Relaxed structures from a DFT study of the reaction N-H* + Sn(NMe2)4 → N-Sn(NMe2)3* + HNMe2 (first ligand exchange) on β-Si3N4(0001) with 6.0 NH2 and 6.0 NH per nm²

They can include metastable forms and reference structures, such as a clean host or a free molecule. Learned potentials proposed many of the starting structures, and made any amorphous part.

A slab (C8H69N73Si45Sn), relaxed in r2SCAN+rVV10 with the first 60 atoms held:
196
Lattice="13.1581 0 0 -6.5791 11.3953 0 0 0 30" pbc="T T F"
H 10.907 0.976 6
H 6.859 1.361 6
H 1.971 1.461 6
H 4.328 4.775 6
H 0.28 5.159 6
H 8.55 5.26 6
H -2.251 8.573 6
H 6.859 8.958 6
H 1.971 9.058 6
H 4.546 1.866 6.36
H -0.657 2.727 6.36
H 9.269 3.005 6.359
H -2.033 5.664 6.36
H 5.922 6.525 6.36
H 2.689 6.803 6.359
H 4.546 9.463 6.36
H -0.657 10.323 6.36
H -3.89 10.602 6.359
N 8.772 0 7.197
Si 10.487 0.212 7.197
Si 7.731 1.379 7.197
Si 1.52 2.207 7.197
N -0.203 2.392 7.197
N 4.609 2.426 7.197
N 8.752 2.779 7.197
N 2.193 3.798 7.197
Si 3.908 4.011 7.197
Si 1.152 5.177 7.197
Si 8.099 6.006 7.197
N -1.97 6.225 7.197
N 6.376 6.191 7.197
N 2.173 6.577 7.197
N -4.386 7.597 7.197
Si -2.672 7.809 7.197
Si 7.731 8.975 7.197
Si 1.52 9.804 7.197
N -0.203 9.989 7.197
N 4.609 10.023 7.197
N -4.406 10.375 7.197
N 4.386 0 8.649
N 10.985 1.02 8.649
N 1.97 1.372 8.649
N 6.783 1.406 8.649
Si 5.059 1.591 8.649
Si -1.152 2.42 8.649
Si 9.251 3.586 8.649
N -2.193 3.799 8.649
N 4.406 4.818 8.649
N 0.203 5.205 8.649
N 8.549 5.171 8.649
Si -1.52 5.389 8.649
Si 5.427 6.218 8.649
Si 2.672 7.384 8.649
N 4.386 7.597 8.649
N -2.173 8.617 8.649
N 1.97 8.969 8.649
N 6.782 9.003 8.649
Si 5.059 9.188 8.649
Si -1.152 10.017 8.649
Si -3.908 11.183 8.649
N 8.772 0 10.131
Si 10.493 0.2 10.102
Si 7.738 1.39 10.103
Si 1.506 2.208 10.102
N -0.219 2.391 10.094
N 4.618 2.413 10.094
N 8.76 2.792 10.094
N 2.193 3.798 10.134
Si 3.915 3.999 10.102
Si 1.159 5.189 10.102
Si 8.085 6.006 10.102
N -1.962 6.211 10.095
N 6.36 6.191 10.095
N 2.18 6.591 10.094
N -4.386 7.597 10.133
Si -2.665 7.797 10.102
Si 7.738 8.987 10.102
Si 1.506 9.805 10.103
N -0.219 9.988 10.094
N 4.618 10.01 10.094
N -4.398 10.389 10.095
N 4.388 0 11.649
N 10.991 0.999 11.556
N 1.954 1.375 11.556
N 6.798 1.423 11.557
Si 5.079 1.587 11.555
Si -1.165 2.405 11.555
Si 9.245 3.599 11.556
N 10.964 3.796 11.649
N 4.411 4.803 11.556
N 0.214 5.217 11.556
N 8.53 5.174 11.557
Si -1.506 5.382 11.555
Si 5.414 6.21 11.555
Si 2.665 7.403 11.556
N 4.385 7.599 11.649
N -2.166 8.599 11.557
N 1.948 8.974 11.557
N 6.795 9.018 11.557
Si 5.073 9.187 11.557
Si -1.16 10.005 11.557
Si -3.908 11.198 11.555
N -0.151 2.427 12.931
N 4.553 2.454 12.931
N 8.755 2.724 12.939
N -2.02 6.246 12.938
N 6.42 6.223 12.938
N 2.178 6.513 12.931
N -0.157 10.019 12.94
N 4.56 10.05 12.94
N -4.399 10.32 12.938
Si 10.476 0.23 13.027
Si 7.721 1.362 13.028
Si 1.54 2.209 13.017
Si 3.896 4.028 13.017
Si 1.143 5.158 13.017
Si 8.114 6.009 13.017
Si -2.681 7.821 13.017
Si 7.726 8.96 13.017
Si 1.539 9.804 13.028
N 8.772 0 13.193
N 2.193 3.798 13.19
N -4.386 7.596 13.186
H 4.143 1.82 13.616
H 9.523 2.667 13.609
H -0.494 3.1 13.615
H -2.44 5.613 13.618
H 2.933 6.474 13.615
H 6.082 6.903 13.619
H 4.127 9.413 13.61
H -3.641 10.274 13.619
H -0.491 10.713 13.61
N 10.937 1.139 14.408
N 6.706 1.312 14.412
N 2.094 1.373 14.43
N 4.343 4.925 14.43
N 0.143 5.096 14.43
N 8.667 5.168 14.426
N -2.23 8.719 14.426
N 2.093 8.948 14.41
N 6.722 8.901 14.426
H 11.915 1.358 14.525
H 6.028 2.05 14.526
H 8.352 4.213 14.53
H 1.795 7.991 14.522
H -1.246 8.926 14.529
H 6.051 9.65 14.529
H 1.777 0.422 14.553
H 5.326 5.125 14.553
H -0.523 5.847 14.552
H 7.091 0.993 15.295
H 10.461 0.978 15.29
H 2.003 1.907 15.284
H 3.928 4.576 15.284
H 0.652 4.913 15.283
H 8.56 5.689 15.286
H -2.628 8.367 15.286
H 7.226 8.732 15.286
H 2.175 9.437 15.296
H 4.354 8.728 16.135
H -1.166 10.827 16.113
H 9.968 3.23 16.173
H 4.563 10.468 16.325
H 0.215 9.768 16.403
H 8.362 2.561 16.459
C 9.336 2.735 16.921
C 4.272 9.556 16.851
C -0.438 10.509 16.87
H 11.924 2.105 17.045
H 5.369 1.665 17.119
H 2.493 7.604 17.242
N 6.91 0.261 17.321
N 9.947 1.473 17.309
N 2.901 9.657 17.322
H 4.997 9.368 17.661
H -0.999 10.02 17.685
C 11.291 1.66 17.825
H 9.208 3.431 17.766
C 6.064 1.296 17.886
C 2.455 8.433 17.963
Sn 8.771 0.014 18.078
H 11.738 0.704 18.108
H 6.66 2.141 18.235
H 1.421 8.526 18.305
H 5.457 0.942 18.734
H 11.331 2.331 18.698
H 3.073 8.144 18.828
N 8.589 0.116 20.119
H 0.085 10.676 20.061
H 10.559 0.751 20.475
C 0.965 10.694 20.708
C 9.795 0.115 20.925
H 1.274 9.651 20.891
H 3.647 10.505 21.07
H 0.657 11.114 21.674
H 9.579 0.52 21.923

A slab (C8H69N73Si45Sn), relaxed in r2SCAN+rVV10 with the first 60 atoms held:
196
Lattice="13.1581 0 0 -6.5791 11.3953 0 0 0 30" pbc="T T F"
H 10.907 0.976 6
H 6.859 1.361 6
H 1.971 1.461 6
H 4.328 4.775 6
H 0.28 5.159 6
H 8.55 5.26 6
H -2.251 8.573 6
H 6.859 8.958 6
H 1.971 9.058 6
H 4.546 1.866 6.36
H -0.657 2.727 6.36
H 9.269 3.005 6.359
H -2.033 5.664 6.36
H 5.922 6.525 6.36
H 2.689 6.803 6.359
H 4.546 9.463 6.36
H -0.657 10.323 6.36
H -3.89 10.602 6.359
N 8.772 0 7.197
Si 10.487 0.212 7.197
Si 7.731 1.379 7.197
Si 1.52 2.207 7.197
N -0.203 2.392 7.197
N 4.609 2.426 7.197
N 8.752 2.779 7.197
N 2.193 3.798 7.197
Si 3.908 4.011 7.197
Si 1.152 5.177 7.197
Si 8.099 6.006 7.197
N -1.97 6.225 7.197
N 6.376 6.191 7.197
N 2.173 6.577 7.197
N -4.386 7.597 7.197
Si -2.672 7.809 7.197
Si 7.731 8.975 7.197
Si 1.52 9.804 7.197
N -0.203 9.989 7.197
N 4.609 10.023 7.197
N -4.406 10.375 7.197
N 4.386 0 8.649
N 10.985 1.02 8.649
N 1.97 1.372 8.649
N 6.783 1.406 8.649
Si 5.059 1.591 8.649
Si -1.152 2.42 8.649
Si 9.251 3.586 8.649
N -2.193 3.799 8.649
N 4.406 4.818 8.649
N 0.203 5.205 8.649
N 8.549 5.171 8.649
Si -1.52 5.389 8.649
Si 5.427 6.218 8.649
Si 2.672 7.384 8.649
N 4.386 7.597 8.649
N -2.173 8.617 8.649
N 1.97 8.969 8.649
N 6.782 9.003 8.649
Si 5.059 9.188 8.649
Si -1.152 10.017 8.649
Si -3.908 11.183 8.649
N 8.772 0 10.131
Si 10.493 0.201 10.103
Si 7.737 1.39 10.103
Si 1.506 2.208 10.102
N -0.219 2.393 10.094
N 4.616 2.413 10.094
N 8.759 2.792 10.095
N 2.193 3.798 10.133
Si 3.914 3.999 10.102
Si 1.159 5.189 10.102
Si 8.085 6.005 10.101
N -1.962 6.212 10.095
N 6.36 6.19 10.095
N 2.181 6.59 10.094
N -4.386 7.597 10.132
Si -2.664 7.798 10.101
Si 7.737 8.987 10.102
Si 1.507 9.805 10.103
N -0.219 9.989 10.095
N 4.617 10.01 10.094
N -4.398 10.389 10.095
N 10.991 1.003 11.556
N 1.951 1.375 11.557
N 6.794 1.421 11.556
Si 5.075 1.586 11.554
Si -1.164 2.409 11.554
Si 9.244 3.598 11.559
N 10.964 3.799 11.649
N 4.412 4.801 11.557
N 0.215 5.22 11.557
N 8.531 5.172 11.555
Si -1.506 5.386 11.557
Si 5.417 6.208 11.556
Si 2.668 7.401 11.554
N 4.387 7.598 11.648
N -2.166 8.6 11.555
N 1.952 8.972 11.556
N 6.793 9.018 11.555
Si 5.072 9.187 11.558
Si -1.159 10.006 11.559
Si -3.911 11.197 11.557
N -2.192 11.394 11.649
N -0.154 2.432 12.933
N 4.549 2.449 12.932
N 8.754 2.721 12.943
N 6.422 6.219 12.939
N -2.018 6.251 12.939
N 2.182 6.515 12.933
N -0.154 10.019 12.943
N 4.558 10.049 12.942
N -4.405 10.322 12.94
Si 10.476 0.233 13.025
Si 7.718 1.359 13.026
Si 1.537 2.21 13.018
Si 3.896 4.025 13.018
Si 1.145 5.161 13.018
Si 8.117 6.009 13.014
Si -2.684 7.824 13.014
Si 7.724 8.959 13.015
Si 1.544 9.804 13.025
N 8.772 0 13.183
N 2.193 3.799 13.189
N -4.386 7.597 13.178
H 4.129 1.815 13.611
H 9.525 2.65 13.609
H -0.493 3.114 13.611
H -2.443 5.62 13.618
H 2.942 6.467 13.611
H 6.088 6.904 13.617
H 4.11 9.418 13.608
H -3.644 10.268 13.617
H -0.476 10.724 13.608
N 10.926 1.149 14.415
N 6.696 1.285 14.412
N 2.09 1.374 14.429
N 4.344 4.922 14.428
N 0.144 5.1 14.429
N 8.689 5.172 14.415
N -2.245 8.738 14.414
N 6.714 8.883 14.416
N 2.12 8.957 14.413
H 11.908 1.378 14.488
H 6.005 2.02 14.488
H 8.411 4.205 14.504
H 1.827 7.994 14.494
H -1.269 8.985 14.502
H 6.012 9.604 14.505
H 1.782 0.42 14.553
H 5.324 5.132 14.551
H -0.527 5.845 14.552
H 10.565 0.807 15.303
H 7.162 1.132 15.303
H 2.012 1.906 15.285
H 3.923 4.588 15.284
H 0.645 4.905 15.285
H 8.581 5.677 15.284
H -2.627 8.393 15.284
H 7.204 8.723 15.285
H 2.024 9.446 15.299
H 7.659 3.309 16.307
H -0.102 8.804 16.287
H 9.237 2.525 16.394
H 5.623 10.669 16.369
H 4.166 9.687 16.526
H -0.239 10.556 16.462
C 8.334 2.749 16.966
C 0.037 9.638 16.987
C 4.807 10.4 17.05
H 12.262 1.522 17.185
H 1.825 7.629 17.204
H 5.724 2.291 17.335
N 10.645 0.21 17.391
N 7.674 1.526 17.388
N 1.427 9.677 17.406
H 8.6 3.416 17.803
H -0.665 9.482 17.823
C 11.514 1.238 17.937
H 5.257 9.9 17.923
C 6.403 1.793 18.04
C 1.862 8.413 17.973
H 10.946 2.137 18.187
Sn 2.2 11.39 18.154
H 2.89 8.476 18.334
H 5.922 0.862 18.353
H 12.06 0.914 18.837
H 1.232 8.078 18.813
H 6.495 2.443 18.925
H 0.566 9.891 20.18
N 2.186 11.229 20.203
H 10.21 1.328 20.523
C 0.968 10.703 20.792
H 6.755 0.066 20.916
C 9.286 0.952 20.968
H 8.578 1.794 21.051
H 1.179 10.292 21.788
H 9.522 0.63 21.99

A slab (C8H69N73Si45Sn), relaxed in r2SCAN+rVV10 with the first 60 atoms held:
196
Lattice="13.1581 0 0 -6.5791 11.3953 0 0 0 30" pbc="T T F"
H 10.907 0.976 6
H 6.859 1.361 6
H 1.971 1.461 6
H 4.328 4.775 6
H 0.28 5.159 6
H 8.55 5.26 6
H -2.251 8.573 6
H 6.859 8.958 6
H 1.971 9.058 6
H 4.546 1.866 6.36
H -0.657 2.727 6.36
H 9.269 3.005 6.359
H -2.033 5.664 6.36
H 5.922 6.525 6.36
H 2.689 6.803 6.359
H 4.546 9.463 6.36
H -0.657 10.323 6.36
H -3.89 10.602 6.359
N 8.772 0 7.197
Si 10.487 0.212 7.197
Si 7.731 1.379 7.197
Si 1.52 2.207 7.197
N -0.203 2.392 7.197
N 4.609 2.426 7.197
N 8.752 2.779 7.197
N 2.193 3.798 7.197
Si 3.908 4.011 7.197
Si 1.152 5.177 7.197
Si 8.099 6.006 7.197
N -1.97 6.225 7.197
N 6.376 6.191 7.197
N 2.173 6.577 7.197
N -4.386 7.597 7.197
Si -2.672 7.809 7.197
Si 7.731 8.975 7.197
Si 1.52 9.804 7.197
N -0.203 9.989 7.197
N 4.609 10.023 7.197
N -4.406 10.375 7.197
N 4.386 0 8.649
N 10.985 1.02 8.649
N 1.97 1.372 8.649
N 6.783 1.406 8.649
Si 5.059 1.591 8.649
Si -1.152 2.42 8.649
Si 9.251 3.586 8.649
N -2.193 3.799 8.649
N 4.406 4.818 8.649
N 0.203 5.205 8.649
N 8.549 5.171 8.649
Si -1.52 5.389 8.649
Si 5.427 6.218 8.649
Si 2.672 7.384 8.649
N 4.386 7.597 8.649
N -2.173 8.617 8.649
N 1.97 8.969 8.649
N 6.782 9.003 8.649
Si 5.059 9.188 8.649
Si -1.152 10.017 8.649
Si -3.908 11.183 8.649
N 8.772 0 10.132
Si 10.493 0.2 10.102
Si 7.738 1.39 10.103
Si 1.506 2.208 10.102
N -0.219 2.391 10.094
N 4.618 2.413 10.094
N 8.76 2.793 10.094
N 2.193 3.798 10.133
Si 3.914 3.998 10.102
Si 1.159 5.189 10.102
Si 8.085 6.006 10.102
N -1.963 6.211 10.095
N 6.36 6.191 10.095
N 2.18 6.591 10.094
N -4.386 7.597 10.133
Si -2.665 7.797 10.102
Si 7.738 8.987 10.102
Si 1.506 9.805 10.102
N -0.219 9.989 10.094
N 4.618 10.01 10.094
N -4.397 10.388 10.095
N 4.389 0 11.649
N 10.991 0.999 11.556
N 1.953 1.375 11.556
N 6.798 1.423 11.557
Si 5.079 1.587 11.555
Si -1.165 2.405 11.555
Si 9.245 3.599 11.557
N 10.964 3.796 11.649
N 4.412 4.802 11.557
N 0.214 5.217 11.556
N 8.53 5.174 11.557
Si -1.506 5.383 11.555
Si 5.414 6.21 11.555
Si 2.665 7.403 11.556
N 4.385 7.599 11.649
N -2.166 8.599 11.557
N 1.948 8.974 11.556
N 6.795 9.018 11.557
Si 5.073 9.186 11.556
Si -1.16 10.005 11.557
Si -3.908 11.198 11.555
N -0.151 2.428 12.931
N 4.552 2.453 12.931
N 8.755 2.724 12.94
N -2.02 6.247 12.938
N 6.419 6.224 12.938
N 2.178 6.514 12.932
N -0.156 10.018 12.94
N 4.56 10.048 12.939
N -4.399 10.321 12.938
Si 10.477 0.229 13.027
Si 7.721 1.362 13.028
Si 1.54 2.209 13.017
Si 3.896 4.027 13.017
Si 1.143 5.158 13.017
Si 8.114 6.009 13.017
Si -2.682 7.821 13.017
Si 7.726 8.961 13.017
Si 1.54 9.805 13.027
N 8.773 0.001 13.192
N 2.193 3.798 13.19
N -4.386 7.597 13.186
H 4.14 1.818 13.614
H 9.523 2.666 13.61
H -0.496 3.1 13.615
H -2.438 5.614 13.62
H 2.932 6.476 13.616
H 6.081 6.903 13.619
H 4.126 9.412 13.608
H -3.641 10.274 13.618
H -0.49 10.712 13.61
N 10.942 1.133 14.41
N 6.704 1.308 14.41
N 2.091 1.372 14.43
N 4.344 4.921 14.433
N 0.143 5.097 14.431
N 8.666 5.169 14.427
N -2.233 8.72 14.427
N 6.722 8.903 14.426
N 2.096 8.952 14.409
H 11.921 1.35 14.524
H 6.022 2.043 14.523
H 8.352 4.214 14.53
H 1.795 7.997 14.528
H -1.249 8.928 14.533
H 6.052 9.653 14.528
H 1.774 0.421 14.551
H 5.327 5.121 14.553
H -0.52 5.849 14.555
H 7.088 0.995 15.296
H 10.476 0.957 15.294
H 1.995 1.904 15.285
H 3.934 4.563 15.285
H 0.652 4.908 15.284
H 8.558 5.69 15.287
H -2.633 8.369 15.286
H 7.228 8.739 15.287
H 2.196 9.448 15.289
H 9.964 3.195 16.1
H 4.401 8.758 16.162
H -1.208 10.878 16.179
H 0.193 9.822 16.35
H 8.359 2.52 16.387
H 4.627 10.481 16.465
C 9.323 2.725 16.857
C 4.288 9.546 16.917
C -0.44 10.534 16.883
H 2.431 7.626 17.014
H 11.924 2.122 17.105
N 6.924 0.275 17.336
N 9.938 1.494 17.322
H 5.365 1.671 17.257
N 2.888 9.648 17.302
H 9.172 3.461 17.666
H -0.953 10.005 17.704
C 2.376 8.387 17.806
H 4.951 9.3 17.762
C 11.257 1.72 17.881
C 6.102 1.286 17.976
Sn 8.802 0.002 18.079
H 1.329 8.479 18.104
H 11.693 0.789 18.249
H 6.711 2.131 18.307
H 11.254 2.44 18.715
H 2.945 8.001 18.666
H 5.545 0.908 18.848
N 9.031 0.091 20.114
H 9.213 2.182 20.066
H 2.078 9.45 20.461
C 8.844 1.393 20.726
C 1.911 10.42 20.933
H 7.792 1.616 20.97
H 0.831 10.523 21.132
H 9.414 1.455 21.664
H 2.417 10.401 21.907

A slab (C8H69N73Si45Sn), relaxed in r2SCAN+rVV10 with the first 60 atoms held:
196
Lattice="13.1581 0 0 -6.5791 11.3953 0 0 0 30" pbc="T T F"
H 10.907 0.976 6
H 6.859 1.361 6
H 1.971 1.461 6
H 4.328 4.775 6
H 0.28 5.159 6
H 8.55 5.26 6
H -2.251 8.573 6
H 6.859 8.958 6
H 1.971 9.058 6
H 4.546 1.866 6.36
H -0.657 2.727 6.36
H 9.268 3.005 6.359
H -2.033 5.664 6.36
H 5.922 6.525 6.36
H 2.69 6.803 6.359
H 4.546 9.463 6.36
H -0.657 10.323 6.36
H -3.89 10.602 6.359
N 8.772 0 7.197
Si 10.487 0.212 7.197
Si 7.731 1.378 7.197
Si 1.52 2.207 7.197
N -0.203 2.392 7.197
N 4.609 2.426 7.197
N 8.752 2.779 7.197
N 2.193 3.798 7.197
Si 3.908 4.011 7.197
Si 1.152 5.177 7.197
Si 8.099 6.006 7.197
N -1.97 6.225 7.197
N 6.376 6.19 7.197
N 2.173 6.577 7.197
N -4.386 7.597 7.197
Si -2.672 7.809 7.197
Si 7.731 8.975 7.197
Si 1.52 9.804 7.197
N -0.203 9.989 7.197
N 4.609 10.023 7.197
N -4.406 10.375 7.197
N 4.386 0 8.649
N 10.985 1.02 8.649
N 1.97 1.372 8.649
N 6.782 1.406 8.649
Si 5.059 1.591 8.649
Si -1.152 2.42 8.649
Si 9.251 3.586 8.649
N -2.193 3.798 8.649
N 4.406 4.818 8.649
N 0.203 5.205 8.649
N 8.549 5.171 8.649
Si -1.52 5.39 8.649
Si 5.427 6.218 8.649
Si 2.672 7.384 8.649
N 4.386 7.597 8.649
N -2.173 8.617 8.649
N 1.97 8.969 8.649
N 6.782 9.003 8.649
Si 5.059 9.188 8.649
Si -1.152 10.017 8.649
Si -3.908 11.183 8.649
N 8.772 0 10.131
Si 10.493 0.2 10.103
Si 7.738 1.39 10.103
Si 1.505 2.208 10.102
N -0.219 2.391 10.095
N 4.618 2.414 10.095
N 8.759 2.793 10.094
N 2.193 3.798 10.134
Si 3.914 3.999 10.102
Si 1.159 5.189 10.102
Si 8.085 6.006 10.102
N -1.963 6.211 10.095
N 6.36 6.191 10.095
N 2.181 6.591 10.095
N -4.386 7.597 10.134
Si -2.665 7.797 10.102
Si 7.737 8.988 10.102
Si 1.506 9.805 10.103
N -0.22 9.989 10.094
N 4.617 10.01 10.094
N -4.398 10.389 10.095
N 4.388 0 11.649
N 10.991 0.999 11.558
N 1.953 1.375 11.556
N 6.797 1.422 11.556
Si 5.078 1.588 11.556
Si -1.165 2.405 11.556
Si 9.244 3.599 11.557
N 10.964 3.796 11.65
N 4.411 4.803 11.556
N 0.214 5.218 11.556
N 8.53 5.174 11.557
Si -1.506 5.383 11.556
Si 5.414 6.21 11.555
Si 2.665 7.403 11.556
N 4.385 7.599 11.649
N -2.167 8.599 11.557
N 1.948 8.974 11.557
N 6.794 9.018 11.558
Si 5.073 9.187 11.557
Si -1.161 10.005 11.557
Si -3.909 11.198 11.555
N -0.151 2.428 12.932
N 4.553 2.455 12.932
N 8.753 2.724 12.94
N -2.02 6.247 12.938
N 6.42 6.223 12.939
N 2.177 6.515 12.932
N -0.157 10.018 12.94
N 4.561 10.049 12.941
N -4.399 10.321 12.939
Si 10.477 0.23 13.029
Si 7.721 1.361 13.027
Si 1.54 2.209 13.018
Si 3.896 4.028 13.018
Si 1.143 5.159 13.017
Si 8.114 6.009 13.018
Si -2.682 7.821 13.018
Si 7.726 8.961 13.018
Si 1.539 9.804 13.029
N 8.772 0 13.193
N 2.193 3.799 13.19
N -4.386 7.597 13.186
H 4.142 1.82 13.616
H 9.52 2.667 13.611
H -0.494 3.103 13.615
H -2.439 5.614 13.619
H 2.931 6.477 13.617
H 6.081 6.901 13.62
H 4.13 9.413 13.612
H -3.642 10.275 13.619
H -0.492 10.71 13.61
N 10.939 1.138 14.411
N 6.704 1.306 14.409
N 2.094 1.374 14.43
N 4.343 4.925 14.431
N 0.143 5.097 14.431
N 8.668 5.17 14.427
N -2.231 8.72 14.427
N 6.723 8.902 14.427
N 2.09 8.951 14.414
H 11.917 1.36 14.524
H 6.027 2.044 14.527
H 8.353 4.216 14.537
H 1.787 7.996 14.531
H -1.246 8.923 14.533
H 6.055 9.653 14.535
H 1.776 0.422 14.552
H 5.325 5.125 14.555
H -0.522 5.848 14.554
H 7.085 0.976 15.29
H 10.475 0.963 15.297
H 1.997 1.907 15.284
H 3.924 4.581 15.284
H 0.653 4.912 15.284
H 8.571 5.696 15.285
H -2.632 8.368 15.286
H 7.227 8.728 15.286
H 2.168 9.446 15.296
H 4.361 8.78 16.112
H 10.005 3.203 16.158
H -1.197 10.819 16.16
H 8.391 2.522 16.354
H 4.58 10.507 16.404
H 0.172 9.754 16.483
C 9.331 2.718 16.875
C 4.273 9.568 16.87
C -0.468 10.522 16.925
H 5.39 1.701 17.014
H 2.476 7.61 17.147
N 6.901 0.284 17.314
N 9.925 1.473 17.334
H 11.907 2.145 17.26
N 2.898 9.652 17.332
H 9.141 3.435 17.691
H 4.984 9.33 17.68
C 6.069 1.364 17.81
H -1.026 10.077 17.765
C 2.441 8.402 17.909
C 11.209 1.688 17.975
H 6.676 2.221 18.112
Sn 2.171 11.383 18.089
H 11.645 0.74 18.302
H 1.411 8.485 18.262
H 5.442 1.069 18.667
H 11.153 2.356 18.85
H 3.059 8.066 18.758
H 3.91 10.003 20.076
N 2.144 11.137 20.125
H 7.084 1.002 20.478
C 3.387 10.702 20.734
C 8.022 0.705 20.95
H 10.655 0.136 20.967
H 8.606 1.618 21.156
H 3.182 10.177 21.677
H 7.773 0.257 21.921

A slab (H45N69Si45), relaxed in r2SCAN+rVV10 with the first 60 atoms held:
159
Lattice="13.1581 0 0 -6.5791 11.3953 0 0 0 30" pbc="T T F"
H 10.907 0.976 6
H 6.859 1.361 6
H 1.971 1.461 6
H 4.328 4.775 6
H 0.28 5.159 6
H 8.55 5.26 6
H -2.251 8.573 6
H 6.859 8.958 6
H 1.971 9.058 6
H 4.546 1.866 6.36
H -0.657 2.727 6.36
H 9.268 3.005 6.359
H -2.033 5.664 6.36
H 5.922 6.525 6.36
H 2.69 6.803 6.359
H 4.546 9.463 6.36
H -0.657 10.323 6.36
H -3.89 10.602 6.359
N 8.772 0 7.197
Si 10.487 0.212 7.197
Si 7.731 1.378 7.197
Si 1.52 2.207 7.197
N -0.203 2.392 7.197
N 4.609 2.426 7.197
N 8.752 2.779 7.197
N 2.193 3.798 7.197
Si 3.908 4.011 7.197
Si 1.152 5.177 7.197
Si 8.099 6.006 7.197
N -1.97 6.225 7.197
N 6.376 6.19 7.197
N 2.173 6.577 7.197
N -4.386 7.597 7.197
Si -2.672 7.809 7.197
Si 7.731 8.975 7.197
Si 1.52 9.804 7.197
N -0.203 9.989 7.197
N 4.609 10.023 7.197
N -4.406 10.375 7.197
N 4.386 0 8.649
N 10.985 1.02 8.649
N 1.97 1.372 8.649
N 6.782 1.406 8.649
Si 5.059 1.591 8.649
Si -1.152 2.42 8.649
Si 9.251 3.586 8.649
N -2.193 3.798 8.649
N 4.406 4.818 8.649
N 0.203 5.205 8.649
N 8.549 5.171 8.649
Si -1.52 5.39 8.649
Si 5.427 6.218 8.649
Si 2.672 7.384 8.649
N 4.386 7.597 8.649
N -2.173 8.617 8.649
N 1.97 8.969 8.649
N 6.782 9.003 8.649
Si 5.059 9.188 8.649
Si -1.152 10.017 8.649
Si -3.908 11.183 8.649
N 8.772 0 10.131
Si 10.493 0.201 10.102
Si 7.738 1.39 10.102
Si 1.506 2.208 10.102
N -0.219 2.392 10.095
N 4.617 2.413 10.095
N 8.759 2.792 10.095
N 2.193 3.798 10.132
Si 3.914 3.999 10.102
Si 1.159 5.189 10.102
Si 8.085 6.006 10.102
N -1.962 6.212 10.095
N 6.36 6.19 10.095
N 2.181 6.59 10.095
N -4.386 7.597 10.131
Si -2.665 7.798 10.102
Si 7.738 8.987 10.102
Si 1.506 9.805 10.102
N -0.219 9.989 10.095
N 4.617 10.01 10.095
N -4.399 10.389 10.095
N 4.386 0 11.649
N 10.99 1.003 11.556
N 1.952 1.376 11.557
N 6.795 1.42 11.556
Si 5.075 1.587 11.556
Si -1.163 2.408 11.557
Si 9.246 3.602 11.556
N -2.193 3.799 11.649
N 4.411 4.801 11.556
N 0.215 5.218 11.556
N 8.531 5.175 11.556
Si -1.504 5.385 11.556
Si 5.416 6.207 11.556
Si 2.667 7.4 11.556
N 4.386 7.597 11.649
N -2.168 8.599 11.556
N 1.952 8.973 11.556
N 6.795 9.017 11.557
Si 5.075 9.184 11.557
Si -1.163 10.005 11.556
Si -3.912 11.198 11.556
N -0.157 2.421 12.938
N 4.561 2.452 12.938
N 8.753 2.725 12.938
N 6.422 6.218 12.938
N -2.017 6.251 12.938
N 2.174 6.523 12.938
N -0.157 10.016 12.938
N 4.562 10.05 12.939
N -4.405 10.322 12.938
Si 10.476 0.227 13.019
Si 7.723 1.363 13.019
Si 1.537 2.209 13.019
Si 3.897 4.025 13.019
Si 1.144 5.161 13.019
Si 8.116 6.008 13.019
Si -2.682 7.824 13.019
Si 7.723 8.96 13.019
Si 1.537 9.806 13.019
N 8.772 0 13.183
N 2.193 3.798 13.184
N -4.386 7.597 13.183
H 4.144 1.819 13.62
H 9.508 2.681 13.621
H -0.497 3.098 13.62
H -2.435 5.618 13.62
H 2.93 6.479 13.62
H 6.082 6.896 13.62
H 4.144 9.417 13.62
H -3.648 10.276 13.62
H -0.497 10.693 13.62
N 10.915 1.131 14.427
N 6.722 1.292 14.427
N 2.099 1.376 14.426
N 4.338 4.926 14.427
N 0.143 5.092 14.427
N 8.677 5.176 14.427
N -2.242 8.726 14.427
N 6.723 8.889 14.427
N 2.099 8.974 14.427
H 1.786 0.425 14.559
H 11.895 1.336 14.561
H 6.054 2.038 14.561
H 8.364 4.225 14.561
H 5.318 5.131 14.559
H -0.525 5.838 14.558
H 1.786 8.024 14.562
H -1.262 8.931 14.56
H 6.054 9.635 14.561
H 10.484 0.806 15.281
H 7.216 1.078 15.282
H 2.034 1.911 15.281
H 3.91 4.599 15.282
H 0.64 4.885 15.282
H 8.611 5.711 15.282
H -2.672 8.401 15.282
H 7.22 8.679 15.282
H 2.037 9.51 15.281
